Relaxed structures from a DFT study of CHC(C)O adsorbed on Mo(110)

They can include metastable forms and reference structures, such as a clean host or a free molecule. Learned potentials proposed many of the starting structures, and made any amorphous part.

A slab (C3HMo64O), relaxed in rev-vdW-DF2 with the first 32 atoms held:
69
Lattice="10.9074 0 0 -3.6358 10.2836 0 0 0 22.5" pbc="T T F"
Mo 0 0 6
Mo 2.727 0 6
Mo 5.454 0 6
Mo 8.181 0 6
Mo -0.909 2.571 6
Mo 1.818 2.571 6
Mo 4.545 2.571 6
Mo 7.272 2.571 6
Mo -1.818 5.142 6
Mo 0.909 5.142 6
Mo 3.636 5.142 6
Mo 6.363 5.142 6
Mo -2.727 7.713 6
Mo 0 7.713 6
Mo 2.727 7.713 6
Mo 5.454 7.713 6
Mo 0.909 1.285 8.226
Mo 3.636 1.285 8.226
Mo 6.363 1.285 8.226
Mo 9.089 1.285 8.226
Mo 0 3.856 8.226
Mo 2.727 3.856 8.226
Mo 5.454 3.856 8.226
Mo 8.181 3.856 8.226
Mo -0.909 6.427 8.226
Mo 1.818 6.427 8.226
Mo 4.545 6.427 8.226
Mo 7.272 6.427 8.226
Mo -1.818 8.998 8.226
Mo 0.909 8.998 8.226
Mo 3.636 8.998 8.226
Mo 6.363 8.998 8.226
Mo 0.002 0.002 10.45
Mo -2.699 7.723 10.435
Mo 4.544 10.275 10.436
Mo 2.738 0.005 10.464
Mo -0.907 2.569 10.457
Mo 1.821 2.572 10.459
Mo 4.547 2.561 10.456
Mo 7.264 2.561 10.463
Mo 0.909 5.146 10.468
Mo 3.64 5.136 10.479
Mo 6.37 5.123 10.509
Mo -1.815 5.154 10.492
Mo 0.012 7.708 10.457
Mo 2.721 7.71 10.451
Mo 5.446 7.717 10.457
Mo 1.818 10.276 10.47
Mo 6.375 1.237 12.565
Mo 0.934 1.27 12.608
Mo 3.646 1.293 12.593
Mo 9.12 1.254 12.607
Mo 0.045 3.803 12.602
Mo 2.769 3.849 12.602
Mo 1.764 6.414 12.614
Mo 7.246 6.565 12.632
Mo -1.805 8.99 12.564
Mo 0.899 8.954 12.605
Mo 3.64 8.995 12.61
Mo 6.355 9.033 12.577
Mo 8.312 3.696 12.735
Mo 5.411 3.888 12.731
Mo -0.943 6.359 12.683
Mo 4.464 6.489 12.688
C 5.84 5.671 13.986
C 8.402 5.441 14.145
O 6.879 3.564 14.349
C 7.007 4.961 14.349
H -1.905 5.653 15.045

A slab (C3HMo64O), relaxed in rev-vdW-DF2 with the first 32 atoms held:
69
Lattice="10.9074 0 0 -3.6358 10.2836 0 0 0 22.5" pbc="T T F"
Mo 0 0 6
Mo 2.727 0 6
Mo 5.454 0 6
Mo 8.181 0 6
Mo -0.909 2.571 6
Mo 1.818 2.571 6
Mo 4.545 2.571 6
Mo 7.272 2.571 6
Mo -1.818 5.142 6
Mo 0.909 5.142 6
Mo 3.636 5.142 6
Mo 6.363 5.142 6
Mo -2.727 7.713 6
Mo 0 7.713 6
Mo 2.727 7.713 6
Mo 5.454 7.713 6
Mo 0.909 1.285 8.226
Mo 3.636 1.285 8.226
Mo 6.363 1.285 8.226
Mo 9.089 1.285 8.226
Mo 0 3.856 8.226
Mo 2.727 3.856 8.226
Mo 5.454 3.856 8.226
Mo 8.181 3.856 8.226
Mo -0.909 6.427 8.226
Mo 1.818 6.427 8.226
Mo 4.545 6.427 8.226
Mo 7.272 6.427 8.226
Mo -1.818 8.998 8.226
Mo 0.909 8.998 8.226
Mo 3.636 8.998 8.226
Mo 6.363 8.998 8.226
Mo 7.302 2.61 10.414
Mo -0.016 7.679 10.434
Mo 0.002 0.005 10.457
Mo 8.186 0.028 10.451
Mo -0.89 2.574 10.464
Mo 1.841 2.553 10.476
Mo 4.564 2.559 10.483
Mo -1.818 5.145 10.46
Mo 0.919 5.119 10.459
Mo 3.632 5.138 10.467
Mo 6.354 5.155 10.461
Mo 2.704 7.719 10.491
Mo 5.426 7.733 10.487
Mo 8.165 7.716 10.46
Mo -0.899 10.275 10.471
Mo 1.835 10.283 10.455
Mo 0.95 1.267 12.596
Mo 9.1 1.278 12.592
Mo 6.451 1.399 12.632
Mo 0.022 3.857 12.598
Mo 2.748 3.85 12.603
Mo 5.448 3.889 12.606
Mo 8.194 3.858 12.582
Mo -0.943 6.396 12.581
Mo 4.596 6.395 12.606
Mo 7.266 6.432 12.616
Mo 0.754 8.862 12.638
Mo -1.875 8.989 12.602
Mo 6.321 8.993 12.604
Mo 3.715 1.216 12.666
Mo 1.854 6.389 12.66
Mo 3.564 9.015 12.711
C 5.466 0.021 13.761
C 2.178 7.982 14.158
H 2.229 7.111 14.858
C 1.913 9.283 14.857
O 1.777 9.458 16.062

A slab (C3HMo64O), relaxed in rev-vdW-DF2 with the first 32 atoms held:
69
Lattice="10.9074 0 0 -3.6358 10.2836 0 0 0 22.5" pbc="T T F"
Mo 0 0 6
Mo 2.727 0 6
Mo 5.454 0 6
Mo 8.181 0 6
Mo -0.909 2.571 6
Mo 1.818 2.571 6
Mo 4.545 2.571 6
Mo 7.272 2.571 6
Mo -1.818 5.142 6
Mo 0.909 5.142 6
Mo 3.636 5.142 6
Mo 6.363 5.142 6
Mo -2.727 7.713 6
Mo 0 7.713 6
Mo 2.727 7.713 6
Mo 5.454 7.713 6
Mo 0.909 1.285 8.226
Mo 3.636 1.285 8.226
Mo 6.363 1.285 8.226
Mo 9.089 1.285 8.226
Mo 0 3.856 8.226
Mo 2.727 3.856 8.226
Mo 5.454 3.856 8.226
Mo 8.181 3.856 8.226
Mo -0.909 6.427 8.226
Mo 1.818 6.427 8.226
Mo 4.545 6.427 8.226
Mo 7.272 6.427 8.226
Mo -1.818 8.998 8.226
Mo 0.909 8.998 8.226
Mo 3.636 8.998 8.226
Mo 6.363 8.998 8.226
Mo 1.87 2.6 10.413
Mo 4.578 2.572 10.438
Mo 9.991 2.575 10.448
Mo 9.088 5.134 10.44
Mo 2.726 0.013 10.492
Mo 5.443 0.011 10.486
Mo 7.284 2.549 10.469
Mo 0.902 5.147 10.459
Mo 6.364 5.136 10.468
Mo 3.642 5.152 10.463
Mo -0.011 7.717 10.458
Mo 2.713 7.717 10.463
Mo 5.434 7.702 10.453
Mo 8.169 7.707 10.458
Mo 4.547 10.281 10.482
Mo 7.253 10.265 10.492
Mo 0.881 1.458 12.524
Mo 6.335 1.254 12.617
Mo 5.434 3.811 12.601
Mo 8.203 3.803 12.591
Mo -0.034 3.926 12.599
Mo 2.773 3.851 12.552
Mo -0.937 6.422 12.606
Mo 1.814 6.43 12.604
Mo 4.539 6.428 12.591
Mo 7.263 6.37 12.565
Mo 0.927 8.944 12.604
Mo 3.646 8.989 12.624
Mo -1.807 8.874 12.695
Mo 6.285 8.971 12.675
Mo 3.574 1.234 12.757
Mo 9.091 1.253 12.77
C 2.128 0.456 14
C -0.312 1.159 14.347
O -3.195 9.114 14.288
C 0.78 0.189 14.407
H -0.359 1.927 15.133
